Relaxed structures from a DFT study of the etch step (*O)2SiF2 + CF4(g) → (*O)SiF3 + *OCF3 (CF4 breaking the Si-O back bond) on α-quartz SiO2(0001) with 9.7 geminal silanols per nm²

They can include metastable forms, forms that only their symmetry keeps from distorting, and reference structures, such as a clean host or a free molecule. Many lattices were held, and may come from another functional. Learned potentials proposed many of the starting structures, and made any amorphous part.

A slab (1 C, 6 F, 26 H, 82 O and 35 Si atoms), relaxed in r2SCAN+rVV10 with the first 56 atoms held:
150
Lattice="12.8783 0 0 -6.4392 11.153 0 0 0 25" pbc="T T F"
O 4.898 0.035 6
H 0.004 0.703 6.009
O 0.299 1.628 6
H 8.283 2.296 6.009
O 8.578 3.221 6
H 3.683 3.89 6.009
O 3.978 4.815 6
H -0.916 5.483 6.009
O -0.621 6.408 6
H 7.363 7.076 6.009
O 7.658 8.001 6
H 2.764 8.669 6.009
O 3.058 9.595 6
H -1.836 10.263 6.009
H 6.634 0.006 6.192
H 2.035 1.599 6.192
H 10.314 3.192 6.192
H 5.714 4.786 6.192
H 1.115 6.379 6.192
H -3.484 7.972 6.192
H 4.794 9.565 6.192
O 7.541 0.274 6.441
O 2.942 1.867 6.441
O -1.658 3.46 6.441
O 6.621 5.053 6.441
O 2.022 6.647 6.441
O -2.578 8.24 6.441
O 5.701 9.833 6.441
Si 4.106 0.968 7.098
Si -0.493 2.562 7.098
Si 7.786 4.155 7.098
Si 3.187 5.748 7.098
Si -1.413 7.341 7.098
Si 6.866 8.935 7.098
Si 2.267 10.528 7.098
O 9.677 0.513 7.697
O 5.077 2.107 7.697
O 0.478 3.7 7.697
O 8.757 5.293 7.697
O 4.157 6.887 7.697
O -0.442 8.48 7.697
O -5.042 10.073 7.697
O -0.869 1.538 8.291
O 7.41 3.131 8.291
O 2.81 4.724 8.291
O -1.789 6.317 8.291
O 6.49 7.911 8.291
O 1.891 9.504 8.291
O -2.709 11.097 8.291
Si 10.744 0.739 8.89
Si 6.144 2.333 8.89
Si 1.545 3.926 8.89
Si -3.054 5.519 8.89
Si 5.225 7.113 8.89
Si 0.625 8.706 8.89
Si -3.974 10.299 8.89
O 6.636 0.912 9.471
O 2.033 2.515 9.5
O 10.298 4.103 9.494
O 5.703 5.692 9.481
O 1.085 7.286 9.496
O -3.498 8.882 9.487
O 4.79 10.47 9.471
O 10.053 1.57 10.088
O 5.471 3.161 10.102
O 0.853 4.762 10.09
O 9.143 6.365 10.095
O 4.536 7.944 10.091
O -0.06 9.539 10.091
O -4.65 11.133 10.097
Si 1.735 1.473 10.701
Si 10.012 3.062 10.7
Si 5.43 4.662 10.696
Si 0.811 6.251 10.708
Si -3.771 7.858 10.709
Si 4.489 9.444 10.681
Si -0.101 11.037 10.679
O 4.868 0.111 11.307
O 0.268 1.674 11.337
O 3.024 9.677 11.319
O 8.551 3.278 11.353
O 3.967 4.861 11.352
O -0.631 6.46 11.409
O 7.667 8.107 11.4
O 7.442 0.107 11.838
O -1.735 3.276 11.832
O 6.564 4.907 11.821
O 1.96 6.479 11.825
O -2.627 8.101 11.828
O 5.608 9.675 11.822
O 2.852 1.683 11.86
Si 4.18 1.001 12.462
Si -0.437 2.58 12.481
Si 7.865 4.217 12.481
Si 3.263 5.791 12.473
Si -1.352 7.394 12.521
Si 6.898 9.005 12.507
Si 2.334 10.597 12.458
O 9.809 0.567 12.958
O 5.231 2.082 13.017
O 0.641 3.677 12.972
O 8.95 5.295 12.987
O 4.327 6.882 12.985
O -0.29 8.497 13.041
O -4.976 10.166 13.043
O 3.777 0.068 13.735
O -0.843 1.7 13.772
O 7.408 3.363 13.775
O 2.818 4.929 13.77
O -1.828 6.588 13.832
O 6.473 8.143 13.796
O 1.939 9.712 13.755
Si -3.939 10.396 14.234
Si 10.757 0.827 14.261
Si 6.174 2.458 14.286
Si 1.549 4.057 14.254
Si -3 5.562 14.305
Si 5.245 7.212 14.288
Si 0.709 8.809 14.276
O -2.099 4.302 14.811
O 6.008 5.952 14.948
F -3.414 9.045 14.851
O 4.956 10.669 14.917
O 6.926 1.22 15.005
O 2.29 2.797 14.976
O 1.422 7.527 14.954
H 10.361 3.47 15.122
H 0.993 6.661 15.133
H 4.517 9.831 15.148
H 6.548 0.337 15.187
H -0.341 4.749 15.203
H 5.593 5.095 15.174
H 8.934 1.604 15.308
O 9.894 1.766 15.291
H 4.301 3.164 15.292
O 5.255 3.355 15.301
O 0.621 4.944 15.263
H 7.999 6.185 15.342
H 3.348 7.828 15.298
O 4.299 8.042 15.33
F 1.805 0.031 15.418
H 1.79 2.072 15.37
O -0.099 9.743 15.36
O 8.956 6.13 15.495
H -0.972 9.444 15.637
F 3.841 1.382 17.077
F -2.36 10.385 17.153
C 3.964 0.34 17.888
F 5.044 0.482 18.633
F 2.894 0.242 18.653

A slab (1 C, 6 F, 26 H, 82 O and 35 Si atoms), relaxed in r2SCAN+rVV10 with the first 56 atoms held:
150
Lattice="12.8783 0 0 -6.4392 11.153 0 0 0 25" pbc="T T F"
O 4.898 0.035 6
H 0.004 0.703 6.009
O 0.299 1.628 6
H 8.283 2.296 6.009
O 8.578 3.221 6
H 3.683 3.89 6.009
O 3.978 4.815 6
H -0.916 5.483 6.009
O -0.621 6.408 6
H 7.363 7.076 6.009
O 7.658 8.001 6
H 2.764 8.669 6.009
O 3.058 9.595 6
H -1.836 10.263 6.009
H 6.634 0.006 6.192
H 2.035 1.599 6.192
H 10.314 3.192 6.192
H 5.714 4.786 6.192
H 1.115 6.379 6.192
H -3.484 7.972 6.192
H 4.794 9.565 6.192
O 7.541 0.274 6.441
O 2.942 1.867 6.441
O -1.658 3.46 6.441
O 6.621 5.053 6.441
O 2.022 6.647 6.441
O -2.578 8.24 6.441
O 5.701 9.833 6.441
Si 4.106 0.968 7.098
Si -0.493 2.562 7.098
Si 7.786 4.155 7.098
Si 3.187 5.748 7.098
Si -1.413 7.341 7.098
Si 6.866 8.935 7.098
Si 2.267 10.528 7.098
O 9.677 0.513 7.697
O 5.077 2.107 7.697
O 0.478 3.7 7.697
O 8.757 5.293 7.697
O 4.157 6.887 7.697
O -0.442 8.48 7.697
O -5.042 10.073 7.697
O -0.869 1.538 8.291
O 7.41 3.131 8.291
O 2.81 4.724 8.291
O -1.789 6.317 8.291
O 6.49 7.911 8.291
O 1.891 9.504 8.291
O -2.709 11.097 8.291
Si 10.744 0.739 8.89
Si 6.144 2.333 8.89
Si 1.545 3.926 8.89
Si -3.054 5.519 8.89
Si 5.225 7.113 8.89
Si 0.625 8.706 8.89
Si -3.974 10.299 8.89
O 10.333 4.089 9.438
O 4.799 10.456 9.397
O 6.603 0.903 9.465
O 2.073 2.529 9.504
O 5.644 5.681 9.505
O -3.49 8.887 9.501
O 1.086 7.311 9.573
O 10.006 1.536 10.068
O 5.478 3.154 10.113
O 0.816 4.761 10.062
O 9.153 6.361 10.1
O 4.6 7.959 10.123
O -0.089 9.551 10.081
O -4.608 11.149 10.118
Si 9.962 3.048 10.616
Si 1.771 1.496 10.71
Si 5.397 4.648 10.727
Si 0.781 6.222 10.743
Si -3.757 7.856 10.723
Si 4.553 9.481 10.651
Si -0.095 11.04 10.687
O 8.473 3.337 11.15
O 0.292 1.717 11.307
O 3.104 9.691 11.321
O 4.922 0.147 11.433
O 3.936 4.759 11.412
O -0.67 6.434 11.427
O 7.66 8.107 11.372
O 5.736 9.852 11.697
O 7.498 0.125 11.782
O 11.031 3.191 11.801
O 6.54 4.929 11.846
O 2.885 1.721 11.887
O 1.897 6.323 11.91
O -2.625 8.084 11.86
Si -0.508 2.575 12.426
Si 7.906 4.242 12.364
Si 2.374 10.615 12.428
Si 4.262 1.157 12.495
Si 6.853 8.99 12.462
Si 3.146 5.55 12.586
Si -1.368 7.349 12.571
O 9.818 0.6 12.945
O 0.433 3.788 12.893
O 9.043 5.261 12.866
O 5.308 2.256 13.037
O -0.278 8.419 13.108
O 4.133 6.62 13.226
O -4.927 9.847 13.349
O 7.617 3.313 13.646
O 6.121 8.139 13.593
O -0.801 1.62 13.702
O 1.954 9.73 13.702
O 2.671 4.584 13.808
O 3.895 0.279 13.871
O -1.871 6.538 13.877
Si 10.797 0.768 14.234
Si -2.948 5.363 14.239
F 8.492 7.511 14.188
Si 6.39 2.489 14.251
Si 1.192 4.111 14.283
Si 0.742 8.851 14.293
Si 5.111 7.172 14.376
O -1.949 4.125 14.59
Si -4.427 9.017 14.641
O 5.001 10.583 14.816
O 7.052 1.173 14.885
C 3.526 0.765 15.045
H 0.63 2.104 15.023
H 10.525 3.354 15.043
H 6.661 0.291 15.094
F 3.539 2.108 15.085
O 0.513 5.365 15.076
O 6.066 6.087 15.093
O 1.496 7.674 15.087
F -2.929 9.229 15.094
H 1.072 6.775 15.173
H 4.556 9.78 15.152
H 9.034 1.566 15.344
O 10 1.679 15.335
O 1.146 2.87 15.305
H -0.422 5.172 15.264
H 5.804 5.162 15.277
O -0.075 9.841 15.312
F 2.284 0.369 15.385
O 5.765 3.474 15.403
H 3.255 7.898 15.384
O 4.225 8.052 15.422
H 8.135 5.85 15.492
H -1.002 9.642 15.483
O 9.024 5.476 15.572
F 7.567 9.151 15.921
F 4.343 0.365 16.041
H 5.089 3.12 15.986

A slab (1 C, 6 F, 26 H, 82 O and 35 Si atoms), relaxed in r2SCAN+rVV10 with the first 56 atoms held:
150
Lattice="12.8783 0 0 -6.4392 11.153 0 0 0 25" pbc="T T F"
O 4.898 0.035 6
H 0.004 0.703 6.009
O 0.299 1.628 6
H 8.283 2.296 6.009
O 8.578 3.221 6
H 3.683 3.89 6.009
O 3.978 4.815 6
H -0.916 5.483 6.009
O -0.621 6.408 6
H 7.363 7.076 6.009
O 7.658 8.001 6
H 2.764 8.669 6.009
O 3.058 9.595 6
H -1.836 10.263 6.009
H 6.634 0.006 6.192
H 2.035 1.599 6.192
H 10.314 3.192 6.192
H 5.714 4.786 6.192
H 1.115 6.379 6.192
H -3.484 7.972 6.192
H 4.794 9.565 6.192
O 7.541 0.274 6.441
O 2.942 1.867 6.441
O -1.658 3.46 6.441
O 6.621 5.053 6.441
O 2.022 6.647 6.441
O -2.578 8.24 6.441
O 5.701 9.833 6.441
Si 4.106 0.968 7.098
Si -0.493 2.562 7.098
Si 7.786 4.155 7.098
Si 3.187 5.748 7.098
Si -1.413 7.341 7.098
Si 6.866 8.935 7.098
Si 2.267 10.528 7.098
O 9.677 0.513 7.697
O 5.077 2.107 7.697
O 0.478 3.7 7.697
O 8.757 5.293 7.697
O 4.157 6.887 7.697
O -0.442 8.48 7.697
O -5.042 10.073 7.697
O -0.869 1.538 8.291
O 7.41 3.131 8.291
O 2.81 4.724 8.291
O -1.789 6.317 8.291
O 6.49 7.911 8.291
O 1.891 9.504 8.291
O -2.709 11.097 8.291
Si 10.744 0.739 8.89
Si 6.144 2.333 8.89
Si 1.545 3.926 8.89
Si -3.054 5.519 8.89
Si 5.225 7.113 8.89
Si 0.625 8.706 8.89
Si -3.974 10.299 8.89
O 6.639 0.912 9.467
O 2.029 2.51 9.493
O 10.298 4.103 9.494
O 5.698 5.69 9.479
O 1.083 7.285 9.497
O -3.494 8.881 9.481
O 4.789 10.472 9.476
O 10.051 1.57 10.087
O 5.47 3.16 10.101
O 0.853 4.759 10.09
O 9.144 6.367 10.094
O 4.544 7.946 10.095
O -0.061 9.54 10.09
O -4.649 11.131 10.099
Si 1.734 1.474 10.697
Si 10.01 3.062 10.699
Si 5.428 4.661 10.695
Si 0.81 6.248 10.707
Si -3.767 7.861 10.704
Si 4.5 9.445 10.689
Si -0.096 11.038 10.677
O 4.874 0.117 11.307
O 0.27 1.674 11.338
O 3.038 9.672 11.336
O 8.55 3.277 11.356
O 3.966 4.857 11.354
O -0.634 6.453 11.406
O 7.673 8.111 11.396
O 7.451 0.107 11.831
O -1.734 3.275 11.83
O 6.564 4.91 11.817
O 1.957 6.474 11.825
O -2.621 8.106 11.821
O 5.626 9.686 11.824
O 2.855 1.693 11.851
Si 4.186 1.017 12.453
Si -0.436 2.581 12.48
Si 7.865 4.222 12.479
Si 3.259 5.785 12.475
Si -1.349 7.396 12.514
Si 6.908 9.001 12.511
Si 2.338 10.598 12.463
O 9.813 0.569 12.964
O 5.237 2.101 13.002
O 0.64 3.681 12.97
O 8.952 5.301 12.979
O 4.319 6.879 12.988
O -0.279 8.494 13.025
O -4.954 10.14 13.074
O 3.785 0.091 13.73
O -0.839 1.702 13.773
O 7.407 3.378 13.78
O 2.817 4.925 13.774
O -1.831 6.601 13.831
O 6.469 8.123 13.782
O 1.93 9.725 13.764
Si 10.76 0.832 14.265
Si 6.178 2.458 14.279
Si 1.543 4.059 14.257
Si -3.01 5.583 14.301
Si 5.241 7.206 14.288
Si 0.703 8.813 14.274
Si -3.917 10.415 14.254
O -2.117 4.325 14.824
O 6.002 5.943 14.95
F -3.343 9.102 14.915
O 4.96 10.676 14.924
O 6.941 1.21 14.966
O 2.276 2.798 14.984
O 1.424 7.535 14.952
H 10.348 3.487 15.126
H 0.995 6.672 15.14
H 6.545 0.343 15.185
H -0.348 4.76 15.204
H 5.585 5.092 15.19
H 4.525 9.836 15.156
H 8.937 1.613 15.305
O 9.896 1.778 15.29
H 4.298 3.144 15.29
O 5.253 3.325 15.315
O 0.614 4.951 15.261
H 7.974 6.178 15.324
H 3.346 7.832 15.292
O 4.299 8.04 15.331
O -0.139 9.729 15.348
F 1.824 0.066 15.425
H 1.771 2.07 15.363
O 8.935 6.184 15.468
H -1.033 9.431 15.555
F 7.081 8.683 16.51
C 7.412 8.256 17.723
F 7.155 6.963 17.821
F -4.176 8.475 17.927
F 6.704 8.918 18.628

A slab (1 C, 6 F, 26 H, 82 O and 35 Si atoms), relaxed in r2SCAN+rVV10 with the first 56 atoms held:
150
Lattice="12.8783 0 0 -6.4392 11.153 0 0 0 25" pbc="T T F"
O 4.898 0.035 6
H 0.004 0.703 6.009
O 0.299 1.628 6
H 8.283 2.296 6.009
O 8.578 3.221 6
H 3.683 3.89 6.009
O 3.978 4.815 6
H -0.916 5.483 6.009
O -0.621 6.408 6
H 7.363 7.076 6.009
O 7.658 8.001 6
H 2.764 8.669 6.009
O 3.058 9.595 6
H -1.836 10.263 6.009
H 6.634 0.006 6.192
H 2.035 1.599 6.192
H 10.314 3.192 6.192
H 5.714 4.786 6.192
H 1.115 6.379 6.192
H -3.484 7.972 6.192
H 4.794 9.565 6.192
O 7.541 0.274 6.441
O 2.942 1.867 6.441
O -1.658 3.46 6.441
O 6.621 5.053 6.441
O 2.022 6.647 6.441
O -2.578 8.24 6.441
O 5.701 9.833 6.441
Si 4.106 0.968 7.098
Si -0.493 2.562 7.098
Si 7.786 4.155 7.098
Si 3.187 5.748 7.098
Si -1.413 7.341 7.098
Si 6.866 8.935 7.098
Si 2.267 10.528 7.098
O 9.677 0.513 7.697
O 5.077 2.107 7.697
O 0.478 3.7 7.697
O 8.757 5.293 7.697
O 4.157 6.887 7.697
O -0.442 8.48 7.697
O -5.042 10.073 7.697
O -0.869 1.538 8.291
O 7.41 3.131 8.291
O 2.81 4.724 8.291
O -1.789 6.317 8.291
O 6.49 7.911 8.291
O 1.891 9.504 8.291
O -2.709 11.097 8.291
Si 10.744 0.739 8.89
Si 6.144 2.333 8.89
Si 1.545 3.926 8.89
Si -3.054 5.519 8.89
Si 5.225 7.113 8.89
Si 0.625 8.706 8.89
Si -3.974 10.299 8.89
O 6.639 0.912 9.469
O 2.032 2.512 9.493
O 10.296 4.103 9.495
O 5.702 5.69 9.477
O 1.084 7.285 9.494
O -3.5 8.881 9.485
O 4.793 10.473 9.477
O 10.051 1.57 10.087
O 5.471 3.161 10.102
O 0.853 4.76 10.091
O 9.143 6.365 10.095
O 4.541 7.946 10.093
O -0.06 9.539 10.091
O -4.648 11.132 10.099
Si 1.736 1.474 10.697
Si 10.01 3.062 10.701
Si 5.43 4.662 10.694
Si 0.809 6.25 10.705
Si -3.771 7.859 10.708
Si 4.496 9.445 10.687
Si -0.097 11.037 10.677
O 4.87 0.115 11.302
O 0.27 1.675 11.337
O 3.966 4.861 11.349
O 3.031 9.675 11.326
O 8.551 3.277 11.36
O -0.634 6.457 11.405
O 7.669 8.104 11.405
O 7.446 0.106 11.835
O -1.734 3.276 11.831
O 6.564 4.91 11.818
O 1.958 6.481 11.821
O -2.625 8.104 11.825
O 5.617 9.673 11.83
O 2.856 1.692 11.852
Si 4.183 1.009 12.453
Si -0.435 2.582 12.48
Si 7.863 4.221 12.483
Si 3.262 5.794 12.467
Si -1.35 7.396 12.514
Si 6.903 8.997 12.517
Si 2.337 10.597 12.461
O 9.811 0.568 12.96
O 5.237 2.089 13.008
O 0.641 3.682 12.969
O 8.95 5.299 12.986
O 4.326 6.886 12.979
O -0.284 8.497 13.029
O -4.966 10.146 13.067
O 3.777 0.078 13.724
O -0.84 1.702 13.771
O 7.4 3.379 13.782
O 2.819 4.935 13.767
O -1.828 6.597 13.83
O 6.473 8.129 13.802
O 1.938 9.714 13.758
Si 10.758 0.832 14.261
Si 6.178 2.45 14.283
Si 1.55 4.062 14.251
Si -3.002 5.573 14.302
Si 5.237 7.207 14.288
Si 0.708 8.809 14.272
Si -3.937 10.426 14.254
O -2.104 4.314 14.814
O 1.425 7.528 14.947
F -3.394 9.114 14.939
O 4.953 10.676 14.925
O 6.959 1.212 14.97
O 2.298 2.804 14.967
O 5.99 5.94 14.951
H 10.359 3.478 15.118
H 0.995 6.665 15.135
H 4.514 9.835 15.147
H 6.566 0.345 15.194
H -0.343 4.751 15.2
H 5.571 5.09 15.186
H 8.935 1.616 15.295
O 9.895 1.778 15.286
H 4.284 3.139 15.262
O 5.242 3.303 15.323
O 0.62 4.943 15.262
H 7.996 6.196 15.34
H 3.341 7.831 15.291
O 4.292 8.042 15.327
F 1.79 0.093 15.405
H 1.802 2.087 15.379
O -0.116 9.731 15.353
O 8.955 6.158 15.485
H -1.014 9.456 15.567
F 4.449 0.432 16.618
F 3.28 1.92 17.669
C 4.214 0.993 17.809
F 5.327 1.539 18.258
F 3.798 0.061 18.647

A slab (1 C, 6 F, 26 H, 82 O and 35 Si atoms), relaxed in r2SCAN+rVV10 with the first 56 atoms held:
150
Lattice="12.8783 0 0 -6.4392 11.153 0 0 0 25" pbc="T T F"
O 4.898 0.035 6
H 0.004 0.703 6.009
O 0.299 1.628 6
H 8.283 2.296 6.009
O 8.578 3.221 6
H 3.683 3.89 6.009
O 3.978 4.815 6
H -0.916 5.483 6.009
O -0.621 6.408 6
H 7.363 7.076 6.009
O 7.658 8.001 6
H 2.764 8.669 6.009
O 3.058 9.595 6
H -1.836 10.263 6.009
H 6.634 0.006 6.192
H 2.035 1.599 6.192
H 10.314 3.192 6.192
H 5.714 4.786 6.192
H 1.115 6.379 6.192
H -3.484 7.972 6.192
H 4.794 9.565 6.192
O 7.541 0.274 6.441
O 2.942 1.867 6.441
O -1.658 3.46 6.441
O 6.621 5.053 6.441
O 2.022 6.647 6.441
O -2.578 8.24 6.441
O 5.701 9.833 6.441
Si 4.106 0.968 7.098
Si -0.493 2.562 7.098
Si 7.786 4.155 7.098
Si 3.187 5.748 7.098
Si -1.413 7.341 7.098
Si 6.866 8.935 7.098
Si 2.267 10.528 7.098
O 9.677 0.513 7.697
O 5.077 2.107 7.697
O 0.478 3.7 7.697
O 8.757 5.293 7.697
O 4.157 6.887 7.697
O -0.442 8.48 7.697
O -5.042 10.073 7.697
O -0.869 1.538 8.291
O 7.41 3.131 8.291
O 2.81 4.724 8.291
O -1.789 6.317 8.291
O 6.49 7.911 8.291
O 1.891 9.504 8.291
O -2.709 11.097 8.291
Si 10.744 0.739 8.89
Si 6.144 2.333 8.89
Si 1.545 3.926 8.89
Si -3.054 5.519 8.89
Si 5.225 7.113 8.89
Si 0.625 8.706 8.89
Si -3.974 10.299 8.89
O 6.639 0.912 9.468
O 2.032 2.511 9.492
O 10.295 4.103 9.494
O 5.698 5.69 9.478
O 1.082 7.286 9.498
O -3.492 8.882 9.482
O 4.789 10.472 9.476
O 10.05 1.57 10.087
O 5.47 3.16 10.102
O 0.852 4.759 10.09
O 9.144 6.366 10.095
O 4.544 7.946 10.096
O -0.06 9.539 10.09
O -4.649 11.13 10.099
Si 1.734 1.474 10.696
Si 10.008 3.062 10.7
Si 5.428 4.661 10.695
Si 0.808 6.248 10.708
Si -3.766 7.861 10.704
Si 4.497 9.445 10.689
Si -0.097 11.037 10.677
O 4.872 0.116 11.303
O 0.269 1.676 11.335
O 3.034 9.671 11.333
O 8.548 3.276 11.357
O 3.966 4.857 11.354
O -0.635 6.452 11.41
O 7.673 8.114 11.392
O 7.448 0.106 11.833
O -1.738 3.275 11.831
O 6.564 4.911 11.816
O 1.956 6.474 11.825
O -2.623 8.105 11.825
O 5.622 9.683 11.825
O 2.854 1.692 11.851
Si 4.185 1.014 12.451
Si -0.437 2.582 12.477
Si 7.863 4.223 12.48
Si 3.259 5.786 12.474
Si -1.351 7.395 12.518
Si 6.907 9 12.51
Si 2.337 10.597 12.464
O 9.814 0.568 12.96
O 5.236 2.099 13
O 0.638 3.683 12.967
O 8.951 5.299 12.981
O 4.319 6.88 12.987
O -0.281 8.493 13.031
O -4.959 10.141 13.073
O 3.783 0.09 13.729
O -0.837 1.703 13.77
O 7.403 3.38 13.781
O 2.816 4.925 13.772
O -1.834 6.6 13.835
O 6.474 8.119 13.781
O 1.932 9.724 13.765
Si 10.763 0.831 14.261
Si 6.176 2.457 14.277
Si 1.54 4.061 14.254
Si -3.01 5.578 14.303
Si 5.244 7.202 14.285
Si 0.705 8.812 14.277
Si -3.92 10.413 14.252
O -2.116 4.32 14.823
O 6.004 5.934 14.938
F -3.347 9.098 14.91
O 4.964 10.674 14.918
O 6.941 1.212 14.969
O 2.268 2.799 14.984
O 1.425 7.535 14.956
H 10.351 3.48 15.122
H 0.995 6.67 15.137
H 6.55 0.343 15.183
H -0.352 4.761 15.196
H 5.584 5.085 15.181
H 4.524 9.838 15.155
H 8.94 1.61 15.302
O 9.899 1.775 15.287
H 1.76 2.064 15.347
H 4.292 3.139 15.287
O 5.247 3.322 15.312
O 0.611 4.956 15.254
H 7.971 6.166 15.325
H 3.353 7.824 15.297
O 4.305 8.032 15.335
F 1.822 0.063 15.423
O -0.131 9.731 15.354
O 8.932 6.171 15.472
H -1.022 9.43 15.57
F 7.096 8.663 16.53
C 7.401 8.2 17.737
F 7.083 6.918 17.81
F -4.181 8.354 17.954
F 6.717 8.878 18.648

A slab (1 C, 6 F, 26 H, 82 O and 35 Si atoms), relaxed in r2SCAN+rVV10 with the first 56 atoms held:
150
Lattice="12.8783 0 0 -6.4392 11.153 0 0 0 25" pbc="T T F"
O 4.898 0.035 6
H 0.004 0.703 6.009
O 0.299 1.628 6
H 8.283 2.296 6.009
O 8.578 3.221 6
H 3.683 3.89 6.009
O 3.978 4.815 6
H -0.916 5.483 6.009
O -0.621 6.408 6
H 7.363 7.076 6.009
O 7.658 8.001 6
H 2.764 8.669 6.009
O 3.058 9.595 6
H -1.836 10.263 6.009
H 6.634 0.006 6.192
H 2.035 1.599 6.192
H 10.314 3.192 6.192
H 5.714 4.786 6.192
H 1.115 6.379 6.192
H -3.484 7.972 6.192
H 4.794 9.565 6.192
O 7.541 0.274 6.441
O 2.942 1.867 6.441
O -1.658 3.46 6.441
O 6.621 5.053 6.441
O 2.022 6.647 6.441
O -2.578 8.24 6.441
O 5.701 9.833 6.441
Si 4.106 0.968 7.098
Si -0.493 2.562 7.098
Si 7.786 4.155 7.098
Si 3.187 5.748 7.098
Si -1.413 7.341 7.098
Si 6.866 8.935 7.098
Si 2.267 10.528 7.098
O 9.677 0.513 7.697
O 5.077 2.107 7.697
O 0.478 3.7 7.697
O 8.757 5.293 7.697
O 4.157 6.887 7.697
O -0.442 8.48 7.697
O -5.042 10.073 7.697
O -0.869 1.538 8.291
O 7.41 3.131 8.291
O 2.81 4.724 8.291
O -1.789 6.317 8.291
O 6.49 7.911 8.291
O 1.891 9.504 8.291
O -2.709 11.097 8.291
Si 10.744 0.739 8.89
Si 6.144 2.333 8.89
Si 1.545 3.926 8.89
Si -3.054 5.519 8.89
Si 5.225 7.113 8.89
Si 0.625 8.706 8.89
Si -3.974 10.299 8.89
O 6.641 0.912 9.466
O 2.032 2.512 9.493
O 10.296 4.103 9.495
O 5.701 5.69 9.477
O 1.083 7.285 9.495
O -3.499 8.881 9.485
O 4.793 10.473 9.476
O 10.051 1.57 10.087
O 5.471 3.16 10.102
O 0.853 4.76 10.091
O 9.143 6.366 10.095
O 4.541 7.945 10.093
O -0.06 9.539 10.091
O -4.649 11.132 10.098
Si 1.735 1.474 10.696
Si 10.01 3.062 10.701
Si 5.43 4.661 10.694
Si 0.811 6.25 10.706
Si -3.77 7.859 10.708
Si 4.496 9.444 10.686
Si -0.096 11.038 10.675
O 4.873 0.121 11.3
O 0.269 1.676 11.335
O 3.031 9.675 11.324
O 8.551 3.276 11.36
O 3.968 4.86 11.351
O -0.632 6.456 11.408
O 7.669 8.104 11.403
O 7.448 0.108 11.832
O -1.734 3.276 11.83
O 6.566 4.911 11.816
O 1.96 6.48 11.821
O -2.624 8.104 11.824
O 5.616 9.673 11.829
O 2.853 1.691 11.853
Si 4.184 1.011 12.453
Si -0.435 2.582 12.478
Si 7.863 4.221 12.483
Si 3.264 5.792 12.469
Si -1.35 7.396 12.516
Si 6.903 8.996 12.515
Si 2.338 10.598 12.459
O 9.813 0.568 12.957
O 5.231 2.093 13.013
O 0.642 3.682 12.967
O 8.95 5.299 12.985
O 4.327 6.884 12.981
O -0.285 8.498 13.031
O -4.965 10.146 13.062
O 3.781 0.073 13.719
O -0.837 1.7 13.769
O 7.399 3.378 13.781
O 2.82 4.934 13.768
O -1.83 6.598 13.831
O 6.475 8.129 13.8
O 1.939 9.716 13.756
Si -3.935 10.422 14.248
Si 10.76 0.831 14.259
Si 6.178 2.451 14.285
Si 1.549 4.063 14.25
Si -3.002 5.571 14.303
Si 5.24 7.206 14.289
Si 0.711 8.808 14.271
O -2.102 4.312 14.811
O 1.431 7.526 14.942
F -3.397 9.108 14.934
O 4.955 10.673 14.92
O 6.957 1.208 14.966
O 2.289 2.804 14.972
O 5.995 5.94 14.95
H 10.362 3.476 15.117
H 1 6.664 15.132
H 4.517 9.833 15.146
H 6.566 0.341 15.195
H -0.343 4.756 15.198
H 5.577 5.09 15.19
H 8.938 1.615 15.295
O 9.898 1.777 15.284
H 4.294 3.133 15.289
O 5.251 3.307 15.33
O 0.619 4.95 15.257
H 7.995 6.192 15.34
H 3.344 7.83 15.293
O 4.296 8.042 15.328
F 1.794 0.093 15.398
H 1.788 2.078 15.361
O -0.11 9.727 15.357
O 8.953 6.15 15.487
H -1.011 9.454 15.566
F 4.425 0.334 16.621
F 3.197 1.772 17.673
C 3.881 0.648 17.803
F -3.364 10.824 18.178
F 4.844 0.808 18.692
